Relaxed crystal structures

K2CuCdF6 (P4/mmm), relaxed in r2SCAN:
{"group": "P4/mmm", "cell": {"a": 5.825, "c": 4.385}, "sites": [["K", "2e", 0, 0.5, 0.5], ["Cu", "1a", 0, 0, 0], ["Cd", "1c", 0.5, 0.5, 0], ["F", "1b", 0, 0, 0.5], ["F", "1d", 0.5, 0.5, 0.5], ["F", "4j", 0.2348, 0.2348, 0]]}

K3TcO2F3 (P4/mmm), relaxed in r2SCAN:
{"group": "P4/mmm", "cell": {"a": 3.908, "c": 9.332}, "sites": [["Tc", "1a", 0, 0, 0], ["O", "2f", 0, 0.5, 0], ["F", "2g", 0, 0, 0.2212], ["K", "2h", 0.5, 0.5, 0.2084], ["K", "1b", 0, 0, 0.5], ["F", "1d", 0.5, 0.5, 0.5]]}

KMoOF2 (P4/mmm), relaxed in r2SCAN:
{"group": "P4/mmm", "cell": {"a": 4.217, "c": 4.007}, "sites": [["K", "1d", 0.5, 0.5, 0.5], ["Mo", "1a", 0, 0, 0], ["O", "1b", 0, 0, 0.5], ["F", "2f", 0, 0.5, 0]]}

K2TcOF4 (P4/mmm), relaxed in r2SCAN:
{"group": "P4/mmm", "cell": {"a": 5.973, "c": 3.807}, "sites": [["K", "2e", 0, 0.5, 0.5], ["Tc", "1a", 0, 0, 0], ["O", "1b", 0, 0, 0.5], ["F", "4j", 0.2347, 0.2347, 0]]}

KTcOF3 (Cmcm), relaxed in r2SCAN:
{"group": "Cmcm", "cell": {"a": 3.788, "b": 12.539, "c": 7.784}, "sites": [["K", "4c", 0, 0.2686, 0.25], ["Tc", "4a", 0, 0, 0], ["O", "4b", 0, 0.5, 0], ["F", "4c", 0, 0.0458, 0.25], ["F", "8f", 0, 0.1538, 0.9466]]}

K2TcOF4 (P4/mmm), relaxed in r2SCAN:
{"group": "P4/mmm", "cell": {"a": 5.923, "c": 3.899}, "sites": [["K", "2e", 0, 0.5, 0.5], ["Tc", "1a", 0, 0, 0], ["O", "1b", 0, 0, 0.5], ["F", "4j", 0.2353, 0.2353, 0]]}

K2ReOF4 (P4/mmm), relaxed in r2SCAN:
{"group": "P4/mmm", "cell": {"a": 5.977, "c": 3.832}, "sites": [["K", "2e", 0, 0.5, 0.5], ["Re", "1a", 0, 0, 0], ["O", "1b", 0, 0, 0.5], ["F", "4j", 0.2364, 0.2364, 0]]}

K2TcOF4 (P4/mmm), relaxed in HSE06:
{"group": "P4/mmm", "cell": {"a": 6.081, "c": 3.806}, "sites": [["K", "2e", 0, 0.5, 0.5], ["Tc", "1a", 0, 0, 0], ["O", "1b", 0, 0, 0.5], ["F", "4j", 0.2296, 0.2296, 0]]}
